Relaxed structures from a DFT study of an adlayer of atomic F on Mo/N-terminated β-Mo2N(001)

They can include metastable forms and reference structures, such as a clean host or a free molecule. Learned potentials proposed many of the starting structures, and made any amorphous part.

A slab (F6Mo72N36), relaxed in rev-vdW-DF2 with the first 72 atoms held:
114
Lattice="12.0037 0 0 -3.0009 9.0027 0 0 0 27.5" pbc="T T F"
Mo 1.511 1.5 6
Mo 7.512 1.5 6
Mo -1.49 4.501 6
Mo 4.511 4.501 6
Mo 1.51 7.502 6
Mo 7.512 7.502 6
N 0.01 0 6.094
N 6.012 0 6.094
N 3.011 3.001 6.094
N 9.013 3.001 6.094
N 0.01 6.002 6.094
N 6.012 6.002 6.094
Mo 4.511 1.5 6.189
Mo 10.513 1.5 6.189
Mo 1.511 4.501 6.189
Mo 7.512 4.501 6.189
Mo -1.49 7.502 6.189
Mo 4.511 7.502 6.189
Mo 3.011 0 7.997
Mo 9.013 0 7.997
Mo 0.01 3.001 7.997
Mo 6.012 3.001 7.997
Mo 3.011 6.002 7.997
Mo 9.013 6.002 7.997
N 1.511 1.5 8.091
N 7.512 1.5 8.091
N -1.49 4.501 8.091
N 4.511 4.501 8.091
N 1.51 7.502 8.091
N 7.512 7.502 8.091
Mo 0.01 0 8.185
Mo 6.012 0 8.185
Mo 3.011 3.001 8.185
Mo 9.013 3.001 8.185
Mo 0.01 6.002 8.185
Mo 6.012 6.002 8.185
Mo 4.511 1.5 9.993
Mo 10.513 1.5 9.993
Mo 1.511 4.501 9.993
Mo 7.512 4.501 9.993
Mo -1.49 7.502 9.993
Mo 4.511 7.502 9.993
N 3.011 0 10.088
N 9.013 0 10.088
N 0.01 3.001 10.088
N 6.012 3.001 10.088
N 3.011 6.002 10.088
N 9.013 6.002 10.088
Mo 1.511 1.5 10.182
Mo 7.512 1.5 10.182
Mo -1.49 4.501 10.182
Mo 4.511 4.501 10.182
Mo 1.51 7.502 10.182
Mo 7.512 7.502 10.182
Mo 0.01 0 11.99
Mo 6.012 0 11.99
Mo 3.011 3.001 11.99
Mo 9.013 3.001 11.99
Mo 0.01 6.002 11.99
Mo 6.012 6.002 11.99
N 4.511 1.5 12.084
N 10.513 1.5 12.084
N 1.511 4.501 12.084
N 7.512 4.501 12.084
N -1.49 7.502 12.084
N 4.511 7.502 12.084
Mo 3.011 0 12.178
Mo 9.013 0 12.178
Mo 0.01 3.001 12.178
Mo 6.012 3.001 12.178
Mo 3.011 6.002 12.178
Mo 9.013 6.002 12.178
N 6.018 0.003 14.026
N 9.008 3.018 14.024
Mo 4.53 4.509 14.049
N 0.012 6.01 14.028
N 6.005 6.014 14.037
Mo 7.519 1.499 14.072
N 3.01 2.994 14.051
Mo -1.486 4.506 14.125
Mo 1.536 7.499 14.113
N -2.993 8.999 14.072
Mo 1.545 1.493 14.159
Mo 7.518 7.487 14.164
Mo 4.508 1.481 14.259
Mo 10.486 1.537 14.254
Mo 1.503 4.548 14.253
Mo 7.506 4.518 14.269
Mo -1.49 7.501 14.26
Mo 4.518 7.518 14.293
Mo 9.009 0.005 15.92
Mo 5.987 2.961 15.906
Mo 0.005 8.988 15.95
Mo -0.062 2.917 15.965
Mo 2.959 5.887 15.957
Mo 9.006 6.043 15.953
Mo 5.988 0.018 16.144
Mo 0 0.176 16.094
Mo 2.973 3.126 16.078
Mo 8.973 3.094 16.138
N 4.615 4.526 16.117
N 7.534 1.505 16.166
N -1.482 4.531 16.224
Mo -0.021 6.056 16.15
Mo 6.08 6.072 16.154
N 1.535 7.497 16.217
N 1.622 1.539 16.277
N 7.588 7.595 16.295
F 11.394 1.452 17.629
F 2.516 4.378 17.654
F 6.004 0.059 18.039
F 8.825 3.169 18.022
F 6.048 5.982 18.046
F -0.095 6.141 18.04

A slab (F6Mo72N36), relaxed in rev-vdW-DF2 with the first 72 atoms held:
114
Lattice="12.0037 0 0 -3.0009 9.0027 0 0 0 27.5" pbc="T T F"
Mo 1.511 1.5 6
Mo 7.512 1.5 6
Mo -1.49 4.501 6
Mo 4.511 4.501 6
Mo 1.51 7.502 6
Mo 7.512 7.502 6
N 0.01 0 6.094
N 6.012 0 6.094
N 3.011 3.001 6.094
N 9.013 3.001 6.094
N 0.01 6.002 6.094
N 6.012 6.002 6.094
Mo 4.511 1.5 6.189
Mo 10.513 1.5 6.189
Mo 1.511 4.501 6.189
Mo 7.512 4.501 6.189
Mo -1.49 7.502 6.189
Mo 4.511 7.502 6.189
Mo 3.011 0 7.997
Mo 9.013 0 7.997
Mo 0.01 3.001 7.997
Mo 6.012 3.001 7.997
Mo 3.011 6.002 7.997
Mo 9.013 6.002 7.997
N 1.511 1.5 8.091
N 7.512 1.5 8.091
N -1.49 4.501 8.091
N 4.511 4.501 8.091
N 1.51 7.502 8.091
N 7.512 7.502 8.091
Mo 0.01 0 8.185
Mo 6.012 0 8.185
Mo 3.011 3.001 8.185
Mo 9.013 3.001 8.185
Mo 0.01 6.002 8.185
Mo 6.012 6.002 8.185
Mo 4.511 1.5 9.993
Mo 10.513 1.5 9.993
Mo 1.511 4.501 9.993
Mo 7.512 4.501 9.993
Mo -1.49 7.502 9.993
Mo 4.511 7.502 9.993
N 3.011 0 10.088
N 9.013 0 10.088
N 0.01 3.001 10.088
N 6.012 3.001 10.088
N 3.011 6.002 10.088
N 9.013 6.002 10.088
Mo 1.511 1.5 10.182
Mo 7.512 1.5 10.182
Mo -1.49 4.501 10.182
Mo 4.511 4.501 10.182
Mo 1.51 7.502 10.182
Mo 7.512 7.502 10.182
Mo 0.01 0 11.99
Mo 6.012 0 11.99
Mo 3.011 3.001 11.99
Mo 9.013 3.001 11.99
Mo 0.01 6.002 11.99
Mo 6.012 6.002 11.99
N 4.511 1.5 12.084
N 10.513 1.5 12.084
N 1.511 4.501 12.084
N 7.512 4.501 12.084
N -1.49 7.502 12.084
N 4.511 7.502 12.084
Mo 3.011 0 12.178
Mo 9.013 0 12.178
Mo 0.01 3.001 12.178
Mo 6.012 3.001 12.178
Mo 3.011 6.002 12.178
Mo 9.013 6.002 12.178
N 0 0.011 14.033
N 9.015 3.005 14.023
N 0.005 6.022 14.04
Mo 7.545 7.502 14.043
N 3.016 8.994 14.049
Mo 7.55 1.505 14.098
N 3.005 3.001 14.072
Mo -1.486 4.499 14.059
N 6.017 5.986 14.056
Mo 1.499 1.492 14.155
Mo 4.49 1.525 14.236
Mo 4.552 4.491 14.181
Mo 1.528 7.491 14.183
Mo 4.509 7.535 14.239
Mo 10.517 1.518 14.29
Mo 1.485 4.547 14.255
Mo 7.523 4.498 14.269
Mo -1.501 7.518 14.277
Mo 2.988 0.059 15.94
Mo 0.001 3.01 15.921
Mo 8.997 5.956 15.913
Mo 5.958 8.864 15.947
Mo 5.961 2.901 15.98
Mo 2.942 5.951 15.992
Mo 0.061 0.079 16.15
Mo 5.925 0.151 16.078
Mo 9.012 3.025 16.142
Mo 2.987 3.216 16.098
Mo 5.961 6.12 16.081
N 7.617 7.51 16.115
N 7.589 1.479 16.187
N -1.443 4.529 16.151
Mo 0.003 6.132 16.159
N 1.582 1.602 16.288
N 4.616 4.547 16.3
N 1.539 7.583 16.313
F 2.368 4.454 17.642
F 5.421 1.379 17.669
F 5.51 7.421 17.656
F 0.014 0.006 18.042
F 9.055 3.038 18.035
F -0.202 6.182 18.04

A slab (F6Mo72N36), relaxed in rev-vdW-DF2 with the first 72 atoms held:
114
Lattice="12.0037 0 0 -3.0009 9.0027 0 0 0 27.5" pbc="T T F"
Mo 1.511 1.5 6
Mo 7.512 1.5 6
Mo -1.49 4.501 6
Mo 4.511 4.501 6
Mo 1.51 7.502 6
Mo 7.512 7.502 6
N 0.01 0 6.094
N 6.012 0 6.094
N 3.011 3.001 6.094
N 9.013 3.001 6.094
N 0.01 6.002 6.094
N 6.012 6.002 6.094
Mo 4.511 1.5 6.189
Mo 10.513 1.5 6.189
Mo 1.511 4.501 6.189
Mo 7.512 4.501 6.189
Mo -1.49 7.502 6.189
Mo 4.511 7.502 6.189
Mo 3.011 0 7.997
Mo 9.013 0 7.997
Mo 0.01 3.001 7.997
Mo 6.012 3.001 7.997
Mo 3.011 6.002 7.997
Mo 9.013 6.002 7.997
N 1.511 1.5 8.091
N 7.512 1.5 8.091
N -1.49 4.501 8.091
N 4.511 4.501 8.091
N 1.51 7.502 8.091
N 7.512 7.502 8.091
Mo 0.01 0 8.185
Mo 6.012 0 8.185
Mo 3.011 3.001 8.185
Mo 9.013 3.001 8.185
Mo 0.01 6.002 8.185
Mo 6.012 6.002 8.185
Mo 4.511 1.5 9.993
Mo 10.513 1.5 9.993
Mo 1.511 4.501 9.993
Mo 7.512 4.501 9.993
Mo -1.49 7.502 9.993
Mo 4.511 7.502 9.993
N 3.011 0 10.088
N 9.013 0 10.088
N 0.01 3.001 10.088
N 6.012 3.001 10.088
N 3.011 6.002 10.088
N 9.013 6.002 10.088
Mo 1.511 1.5 10.182
Mo 7.512 1.5 10.182
Mo -1.49 4.501 10.182
Mo 4.511 4.501 10.182
Mo 1.51 7.502 10.182
Mo 7.512 7.502 10.182
Mo 0.01 0 11.99
Mo 6.012 0 11.99
Mo 3.011 3.001 11.99
Mo 9.013 3.001 11.99
Mo 0.01 6.002 11.99
Mo 6.012 6.002 11.99
N 4.511 1.5 12.084
N 10.513 1.5 12.084
N 1.511 4.501 12.084
N 7.512 4.501 12.084
N -1.49 7.502 12.084
N 4.511 7.502 12.084
Mo 3.011 0 12.179
Mo 9.013 0 12.179
Mo 0.01 3.001 12.179
Mo 6.012 3.001 12.179
Mo 3.011 6.002 12.179
Mo 9.013 6.002 12.179
N 0.01 0 14.028
N 6.012 0 14.029
N 3.011 3.001 14.028
N 9.013 3.001 14.028
N 0.01 6.002 14.028
N 6.012 6.002 14.028
Mo 1.51 1.5 14.1
Mo 7.512 1.5 14.102
Mo -1.491 4.502 14.101
Mo 4.511 4.502 14.103
Mo 1.51 7.502 14.102
Mo 7.512 7.503 14.101
Mo 4.511 1.5 14.273
Mo 10.512 1.5 14.273
Mo 1.511 4.502 14.273
Mo 7.512 4.502 14.272
Mo -1.49 7.503 14.273
Mo 4.511 7.502 14.273
Mo 3.011 0 15.915
Mo 9.013 0 15.915
Mo 0.01 3.002 15.913
Mo 6.012 3.002 15.915
Mo 3.011 6.002 15.915
Mo 9.013 6.002 15.914
Mo 0.009 0 16.144
Mo 6.011 0 16.144
Mo 3.011 3.002 16.143
Mo 9.012 3 16.143
Mo 0.01 6.002 16.143
Mo 6.011 6.001 16.144
N 1.511 1.501 16.199
N 7.511 1.5 16.201
N -1.491 4.501 16.199
N 4.511 4.502 16.202
N 1.51 7.502 16.201
N 7.512 7.502 16.199
F 0.01 0.001 18.037
F 6.011 0 18.037
F 3.008 3 18.037
F 9.014 3 18.037
F 0.008 6.002 18.037
F 6.012 6.004 18.037

A slab (F8Mo72N36), relaxed in rev-vdW-DF2 with the first 72 atoms held:
116
Lattice="12.0037 0 0 -3.0009 9.0027 0 0 0 27.5" pbc="T T F"
Mo 1.511 1.5 6
Mo 7.512 1.5 6
Mo -1.49 4.501 6
Mo 4.511 4.501 6
Mo 1.51 7.502 6
Mo 7.512 7.502 6
N 0.01 0 6.094
N 6.012 0 6.094
N 3.011 3.001 6.094
N 9.013 3.001 6.094
N 0.01 6.002 6.094
N 6.012 6.002 6.094
Mo 4.511 1.5 6.189
Mo 10.513 1.5 6.189
Mo 1.511 4.501 6.189
Mo 7.512 4.501 6.189
Mo -1.49 7.502 6.189
Mo 4.511 7.502 6.189
Mo 3.011 0 7.997
Mo 9.013 0 7.997
Mo 0.01 3.001 7.997
Mo 6.012 3.001 7.997
Mo 3.011 6.002 7.997
Mo 9.013 6.002 7.997
N 1.511 1.5 8.091
N 7.512 1.5 8.091
N -1.49 4.501 8.091
N 4.511 4.501 8.091
N 1.51 7.502 8.091
N 7.512 7.502 8.091
Mo 0.01 0 8.185
Mo 6.012 0 8.185
Mo 3.011 3.001 8.185
Mo 9.013 3.001 8.185
Mo 0.01 6.002 8.185
Mo 6.012 6.002 8.185
Mo 4.511 1.5 9.993
Mo 10.513 1.5 9.993
Mo 1.511 4.501 9.993
Mo 7.512 4.501 9.993
Mo -1.49 7.502 9.993
Mo 4.511 7.502 9.993
N 3.011 0 10.088
N 9.013 0 10.088
N 0.01 3.001 10.088
N 6.012 3.001 10.088
N 3.011 6.002 10.088
N 9.013 6.002 10.088
Mo 1.511 1.5 10.182
Mo 7.512 1.5 10.182
Mo -1.49 4.501 10.182
Mo 4.511 4.501 10.182
Mo 1.51 7.502 10.182
Mo 7.512 7.502 10.182
Mo 0.01 0 11.99
Mo 6.012 0 11.99
Mo 3.011 3.001 11.99
Mo 9.013 3.001 11.99
Mo 0.01 6.002 11.99
Mo 6.012 6.002 11.99
N 4.511 1.5 12.084
N 10.513 1.5 12.084
N 1.511 4.501 12.084
N 7.512 4.501 12.084
N -1.49 7.502 12.084
N 4.511 7.502 12.084
Mo 3.011 0 12.178
Mo 9.013 0 12.178
Mo 0.01 3.001 12.178
Mo 6.012 3.001 12.178
Mo 3.011 6.002 12.178
Mo 9.013 6.002 12.178
N 5.991 0.012 14.029
N 3.012 3 14.042
N 9.01 2.988 14.022
N 0.01 5.994 14.021
N -2.97 8.998 14.045
Mo 1.508 1.478 14.119
Mo 7.506 1.482 14.132
Mo -1.483 4.499 14.06
Mo 4.51 4.5 14.108
N 6.018 6.024 14.099
Mo 1.504 7.494 14.073
Mo 7.511 7.506 14.109
Mo 10.478 1.505 14.247
Mo 7.545 4.488 14.233
Mo 4.479 7.526 14.247
Mo 4.486 1.497 14.288
Mo 1.496 4.478 14.276
Mo -1.486 7.485 14.271
Mo 0.003 3.011 15.914
Mo 9.011 6.007 15.911
Mo 9.097 0.021 15.976
Mo 6.084 3.101 15.959
Mo 3.112 6.079 15.95
Mo -0.008 9 16.024
Mo 8.973 2.977 16.136
N 10.496 4.481 16.148
Mo 5.836 5.813 16.129
Mo 0.023 5.968 16.135
Mo 8.824 8.995 16.078
Mo 5.986 0.015 16.156
N 1.356 1.413 16.227
N 7.501 1.474 16.234
Mo 2.862 2.927 16.165
N 4.348 4.335 16.155
N 7.429 7.335 16.196
N 1.514 7.472 16.167
F 6.503 4.438 17.615
F 4.438 6.501 17.598
F 10.63 0.513 17.654
F -0.06 8.948 17.912
F 5.949 0.036 18.025
F 2.788 3.044 18.038
F 9.044 3.024 18.012
F 0.057 5.882 18.012

A slab (F8Mo72N36), relaxed in rev-vdW-DF2 with the first 72 atoms held:
116
Lattice="12.0037 0 0 -3.0009 9.0027 0 0 0 27.5" pbc="T T F"
Mo 1.511 1.5 6
Mo 7.512 1.5 6
Mo -1.49 4.501 6
Mo 4.511 4.501 6
Mo 1.51 7.502 6
Mo 7.512 7.502 6
N 0.01 0 6.094
N 6.012 0 6.094
N 3.011 3.001 6.094
N 9.013 3.001 6.094
N 0.01 6.002 6.094
N 6.012 6.002 6.094
Mo 4.511 1.5 6.189
Mo 10.513 1.5 6.189
Mo 1.511 4.501 6.189
Mo 7.512 4.501 6.189
Mo -1.49 7.502 6.189
Mo 4.511 7.502 6.189
Mo 3.011 0 7.997
Mo 9.013 0 7.997
Mo 0.01 3.001 7.997
Mo 6.012 3.001 7.997
Mo 3.011 6.002 7.997
Mo 9.013 6.002 7.997
N 1.511 1.5 8.091
N 7.512 1.5 8.091
N -1.49 4.501 8.091
N 4.511 4.501 8.091
N 1.51 7.502 8.091
N 7.512 7.502 8.091
Mo 0.01 0 8.185
Mo 6.012 0 8.185
Mo 3.011 3.001 8.185
Mo 9.013 3.001 8.185
Mo 0.01 6.002 8.185
Mo 6.012 6.002 8.185
Mo 4.511 1.5 9.993
Mo 10.513 1.5 9.993
Mo 1.511 4.501 9.993
Mo 7.512 4.501 9.993
Mo -1.49 7.502 9.993
Mo 4.511 7.502 9.993
N 3.011 0 10.088
N 9.013 0 10.088
N 0.01 3.001 10.088
N 6.012 3.001 10.088
N 3.011 6.002 10.088
N 9.013 6.002 10.088
Mo 1.511 1.5 10.182
Mo 7.512 1.5 10.182
Mo -1.49 4.501 10.182
Mo 4.511 4.501 10.182
Mo 1.51 7.502 10.182
Mo 7.512 7.502 10.182
Mo 0.01 0 11.99
Mo 6.012 0 11.99
Mo 3.011 3.001 11.99
Mo 9.013 3.001 11.99
Mo 0.01 6.002 11.99
Mo 6.012 6.002 11.99
N 4.511 1.5 12.084
N 10.513 1.5 12.084
N 1.511 4.501 12.084
N 7.512 4.501 12.084
N -1.49 7.502 12.084
N 4.511 7.502 12.084
Mo 3.011 0 12.178
Mo 9.013 0 12.178
Mo 0.01 3.001 12.178
Mo 6.012 3.001 12.178
Mo 3.011 6.002 12.178
Mo 9.013 6.002 12.178
N 3.001 2.978 14.02
N 9.023 2.982 14.021
Mo -1.493 4.493 14.021
Mo 4.489 4.471 13.951
N 2.994 8.998 14.037
N 8.999 8.983 14.044
Mo 1.499 1.493 14.127
Mo 7.508 1.498 14.092
N 0.001 6.015 14.053
N 5.992 5.976 14.103
Mo 1.515 4.449 14.238
Mo 7.534 4.471 14.232
Mo 1.48 7.517 14.182
Mo 7.483 7.503 14.175
Mo 4.488 1.467 14.276
Mo 10.5 1.471 14.289
Mo -1.493 7.516 14.295
Mo 4.509 7.545 14.252
Mo 6.09 3.124 15.926
Mo 3.128 6.074 15.94
Mo 8.987 0.006 15.951
Mo 0.081 3.095 15.958
N 4.461 4.457 15.981
Mo 9.028 6.018 16.006
Mo -0.004 8.984 15.98
Mo 2.996 2.92 16.123
Mo 9.021 2.955 16.128
N 10.49 4.493 16.078
Mo 0.145 5.883 16.074
Mo 6.031 5.998 16.123
Mo 5.957 0.009 16.16
N 1.47 1.455 16.233
N 7.481 1.488 16.191
Mo 8.958 8.992 16.178
N 1.486 7.483 16.313
N 7.455 7.527 16.291
F 6.502 4.45 17.549
F 0.584 4.591 17.618
F 4.496 6.504 17.551
F 9.155 6.063 17.893
F 5.918 0.135 18.041
F 3.181 2.912 17.994
F 9.156 2.882 17.997
F 11.922 0.102 18.058

A slab (F8Mo72N36), relaxed in rev-vdW-DF2 with the first 72 atoms held:
116
Lattice="12.0037 0 0 -3.0009 9.0027 0 0 0 27.5" pbc="T T F"
Mo 1.511 1.5 6
Mo 7.512 1.5 6
Mo -1.49 4.501 6
Mo 4.511 4.501 6
Mo 1.51 7.502 6
Mo 7.512 7.502 6
N 0.01 0 6.094
N 6.012 0 6.094
N 3.011 3.001 6.094
N 9.013 3.001 6.094
N 0.01 6.002 6.094
N 6.012 6.002 6.094
Mo 4.511 1.5 6.189
Mo 10.513 1.5 6.189
Mo 1.511 4.501 6.189
Mo 7.512 4.501 6.189
Mo -1.49 7.502 6.189
Mo 4.511 7.502 6.189
Mo 3.011 0 7.997
Mo 9.013 0 7.997
Mo 0.01 3.001 7.997
Mo 6.012 3.001 7.997
Mo 3.011 6.002 7.997
Mo 9.013 6.002 7.997
N 1.511 1.5 8.091
N 7.512 1.5 8.091
N -1.49 4.501 8.091
N 4.511 4.501 8.091
N 1.51 7.502 8.091
N 7.512 7.502 8.091
Mo 0.01 0 8.185
Mo 6.012 0 8.185
Mo 3.011 3.001 8.185
Mo 9.013 3.001 8.185
Mo 0.01 6.002 8.185
Mo 6.012 6.002 8.185
Mo 4.511 1.5 9.993
Mo 10.513 1.5 9.993
Mo 1.511 4.501 9.993
Mo 7.512 4.501 9.993
Mo -1.49 7.502 9.993
Mo 4.511 7.502 9.993
N 3.011 0 10.088
N 9.013 0 10.088
N 0.01 3.001 10.088
N 6.012 3.001 10.088
N 3.011 6.002 10.088
N 9.013 6.002 10.088
Mo 1.511 1.5 10.182
Mo 7.512 1.5 10.182
Mo -1.49 4.501 10.182
Mo 4.511 4.501 10.182
Mo 1.51 7.502 10.182
Mo 7.512 7.502 10.182
Mo 0.01 0 11.99
Mo 6.012 0 11.99
Mo 3.011 3.001 11.99
Mo 9.013 3.001 11.99
Mo 0.01 6.002 11.99
Mo 6.012 6.002 11.99
N 4.511 1.5 12.084
N 10.513 1.5 12.084
N 1.511 4.501 12.084
N 7.512 4.501 12.084
N -1.49 7.502 12.084
N 4.511 7.502 12.084
Mo 3.011 0 12.178
Mo 9.013 0 12.178
Mo 0.01 3.001 12.178
Mo 6.012 3.001 12.178
Mo 3.011 6.002 12.178
Mo 9.013 6.002 12.178
N 3.013 2.985 14.025
N 9.015 2.985 14.025
Mo 4.498 4.496 14.018
Mo 10.5 4.496 14.018
N -0.001 6.011 14.048
N 6 6.011 14.048
N -2.998 8.994 14.036
N 3.004 8.994 14.036
Mo 1.499 1.495 14.112
Mo 7.501 1.495 14.112
Mo 1.481 7.52 14.146
Mo 7.483 7.52 14.146
Mo 1.535 4.466 14.235
Mo 7.537 4.466 14.235
Mo 4.491 1.462 14.282
Mo 10.492 1.462 14.282
Mo -1.487 7.518 14.282
Mo 4.515 7.518 14.282
Mo 0.08 3.102 15.947
Mo 6.081 3.102 15.947
Mo 3.039 6.019 15.998
Mo 9.04 6.019 15.997
Mo -0.015 8.99 15.968
Mo 5.987 8.99 15.968
Mo 3.031 2.922 16.135
Mo 9.033 2.921 16.135
N 4.47 4.485 16.073
N 10.471 4.485 16.073
Mo 0.123 5.876 16.065
Mo 6.125 5.876 16.065
N 1.472 1.473 16.214
N 7.474 1.472 16.214
Mo 2.961 8.992 16.164
Mo 8.963 8.993 16.164
N 1.443 7.506 16.264
N 7.445 7.506 16.264
F 0.554 4.513 17.587
F 6.557 4.514 17.587
F 3.177 6.072 17.884
F 9.179 6.072 17.884
F 5.911 0.094 18.042
F 11.913 0.095 18.042
F 3.207 2.821 18
F 9.208 2.821 18

A slab (F8Mo72N36), relaxed in rev-vdW-DF2 with the first 72 atoms held:
116
Lattice="12.0037 0 0 -3.0009 9.0027 0 0 0 27.5" pbc="T T F"
Mo 1.511 1.5 6
Mo 7.512 1.5 6
Mo -1.49 4.501 6
Mo 4.511 4.501 6
Mo 1.51 7.502 6
Mo 7.512 7.502 6
N 0.01 0 6.094
N 6.012 0 6.094
N 3.011 3.001 6.094
N 9.013 3.001 6.094
N 0.01 6.002 6.094
N 6.012 6.002 6.094
Mo 4.511 1.5 6.189
Mo 10.513 1.5 6.189
Mo 1.511 4.501 6.189
Mo 7.512 4.501 6.189
Mo -1.49 7.502 6.189
Mo 4.511 7.502 6.189
Mo 3.011 0 7.997
Mo 9.013 0 7.997
Mo 0.01 3.001 7.997
Mo 6.012 3.001 7.997
Mo 3.011 6.002 7.997
Mo 9.013 6.002 7.997
N 1.511 1.5 8.091
N 7.512 1.5 8.091
N -1.49 4.501 8.091
N 4.511 4.501 8.091
N 1.51 7.502 8.091
N 7.512 7.502 8.091
Mo 0.01 0 8.185
Mo 6.012 0 8.185
Mo 3.011 3.001 8.185
Mo 9.013 3.001 8.185
Mo 0.01 6.002 8.185
Mo 6.012 6.002 8.185
Mo 4.511 1.5 9.993
Mo 10.513 1.5 9.993
Mo 1.511 4.501 9.993
Mo 7.512 4.501 9.993
Mo -1.49 7.502 9.993
Mo 4.511 7.502 9.993
N 3.011 0 10.088
N 9.013 0 10.088
N 0.01 3.001 10.088
N 6.012 3.001 10.088
N 3.011 6.002 10.088
N 9.013 6.002 10.088
Mo 1.511 1.5 10.182
Mo 7.512 1.5 10.182
Mo -1.49 4.501 10.182
Mo 4.511 4.501 10.182
Mo 1.51 7.502 10.182
Mo 7.512 7.502 10.182
Mo 0.01 0 11.99
Mo 6.012 0 11.99
Mo 3.011 3.001 11.99
Mo 9.013 3.001 11.99
Mo 0.01 6.002 11.99
Mo 6.012 6.002 11.99
N 4.511 1.5 12.084
N 10.513 1.5 12.084
N 1.511 4.501 12.084
N 7.512 4.501 12.084
N -1.49 7.502 12.084
N 4.511 7.502 12.084
Mo 3.011 0 12.178
Mo 9.013 0 12.178
Mo 0.01 3.001 12.178
Mo 6.012 3.001 12.178
Mo 3.011 6.002 12.178
Mo 9.013 6.002 12.178
N 2.999 3.001 14.021
N 9.019 2.989 14.043
Mo 4.495 4.495 14.025
N 0.005 6.005 14.019
N 6.003 6.011 14.045
Mo 1.485 7.5 14.031
N -2.995 9 14.041
Mo 1.51 1.489 14.11
Mo -1.477 4.503 14.072
Mo 7.51 7.505 14.147
N 3.018 9.001 14.055
Mo 4.474 1.516 14.242
Mo 7.517 1.486 14.168
Mo 7.547 4.481 14.249
Mo 10.518 1.496 14.287
Mo 1.501 4.498 14.267
Mo -1.504 7.491 14.288
Mo 4.515 7.511 14.266
Mo 0.014 2.996 15.935
Mo 9.049 5.971 15.926
Mo 3.088 0.073 15.957
Mo 6.058 3.102 15.957
Mo 3.042 6.059 15.963
Mo 5.983 8.949 16.048
Mo 5.885 0.121 16.079
Mo 2.962 3.016 16.134
N 4.475 4.493 16.086
Mo 6.11 5.885 16.062
Mo 0.007 5.988 16.13
N 1.48 7.495 16.097
N 1.47 1.476 16.208
Mo 8.985 2.909 16.164
N 10.495 4.456 16.161
Mo 8.992 8.941 16.17
N 7.45 1.486 16.287
N 7.529 7.421 16.259
F 4.626 0.59 17.622
F 6.577 4.587 17.6
F 3.256 6.267 17.836
F 5.794 8.744 17.922
F 9.128 2.934 18.037
F 2.92 3.103 18.006
F 0.002 5.996 18.009
F -2.928 8.93 18.05

A slab (F10Mo72N36), relaxed in rev-vdW-DF2 with the first 72 atoms held:
118
Lattice="12.0037 0 0 -3.0009 9.0027 0 0 0 27.5" pbc="T T F"
Mo 1.511 1.5 6
Mo 7.512 1.5 6
Mo -1.49 4.501 6
Mo 4.511 4.501 6
Mo 1.51 7.502 6
Mo 7.512 7.502 6
N 0.01 0 6.094
N 6.012 0 6.094
N 3.011 3.001 6.094
N 9.013 3.001 6.094
N 0.01 6.002 6.094
N 6.012 6.002 6.094
Mo 4.511 1.5 6.189
Mo 10.513 1.5 6.189
Mo 1.511 4.501 6.189
Mo 7.512 4.501 6.189
Mo -1.49 7.502 6.189
Mo 4.511 7.502 6.189
Mo 3.011 0 7.997
Mo 9.013 0 7.997
Mo 0.01 3.001 7.997
Mo 6.012 3.001 7.997
Mo 3.011 6.002 7.997
Mo 9.013 6.002 7.997
N 1.511 1.5 8.091
N 7.512 1.5 8.091
N -1.49 4.501 8.091
N 4.511 4.501 8.091
N 1.51 7.502 8.091
N 7.512 7.502 8.091
Mo 0.01 0 8.185
Mo 6.012 0 8.185
Mo 3.011 3.001 8.185
Mo 9.013 3.001 8.185
Mo 0.01 6.002 8.185
Mo 6.012 6.002 8.185
Mo 4.511 1.5 9.993
Mo 10.513 1.5 9.993
Mo 1.511 4.501 9.993
Mo 7.512 4.501 9.993
Mo -1.49 7.502 9.993
Mo 4.511 7.502 9.993
N 3.011 0 10.088
N 9.013 0 10.088
N 0.01 3.001 10.088
N 6.012 3.001 10.088
N 3.011 6.002 10.088
N 9.013 6.002 10.088
Mo 1.511 1.5 10.182
Mo 7.512 1.5 10.182
Mo -1.49 4.501 10.182
Mo 4.511 4.501 10.182
Mo 1.51 7.502 10.182
Mo 7.512 7.502 10.182
Mo 0.01 0 11.99
Mo 6.012 0 11.99
Mo 3.011 3.001 11.99
Mo 9.013 3.001 11.99
Mo 0.01 6.002 11.99
Mo 6.012 6.002 11.99
N 4.511 1.5 12.084
N 10.513 1.5 12.084
N 1.511 4.501 12.084
N 7.512 4.501 12.084
N -1.49 7.502 12.084
N 4.511 7.502 12.084
Mo 3.011 0 12.179
Mo 9.013 0 12.179
Mo 0.01 3.001 12.179
Mo 6.012 3.001 12.179
Mo 3.011 6.002 12.179
Mo 9.013 6.002 12.179
N 5.993 0.011 14.024
N 3.015 3.005 14.032
N 9.019 2.988 14.021
N 0.005 6.002 14.026
Mo 7.512 7.502 14.029
N -2.98 8.997 14.027
Mo 1.498 1.485 14.058
Mo 7.503 1.5 14.068
Mo -1.482 4.498 14.052
Mo 4.514 4.508 14.114
N 6.023 6.02 14.102
Mo 1.502 7.492 14.073
Mo 7.541 4.477 14.238
Mo 4.486 7.538 14.241
Mo 4.489 1.5 14.274
Mo 10.518 1.499 14.267
Mo 1.497 4.472 14.268
Mo -1.494 7.493 14.295
Mo 0.028 3.003 15.921
Mo 3.017 0.002 16.005
Mo 6.084 3.105 15.952
Mo 9.001 6.005 15.986
Mo 3.11 6.085 15.951
Mo 6.014 8.978 15.992
Mo 5.964 0.03 16.143
N 1.406 1.426 16.146
Mo 2.897 2.945 16.148
Mo 9.02 2.942 16.134
N -1.477 4.454 16.132
Mo 5.846 5.832 16.134
Mo 0.055 5.931 16.142
N 7.42 7.403 16.12
Mo 8.912 8.959 16.143
N 7.472 1.51 16.162
N 4.363 4.356 16.163
N 1.518 7.468 16.168
F 6.509 4.402 17.588
F 4.389 6.499 17.581
F 9.033 6.019 17.863
F 5.958 8.929 17.867
F -0.04 8.961 17.882
F 11.88 0.026 17.997
F 5.903 0.118 17.999
F 9.132 2.903 17.991
F 2.799 3.021 18.016
F 0.167 5.79 18
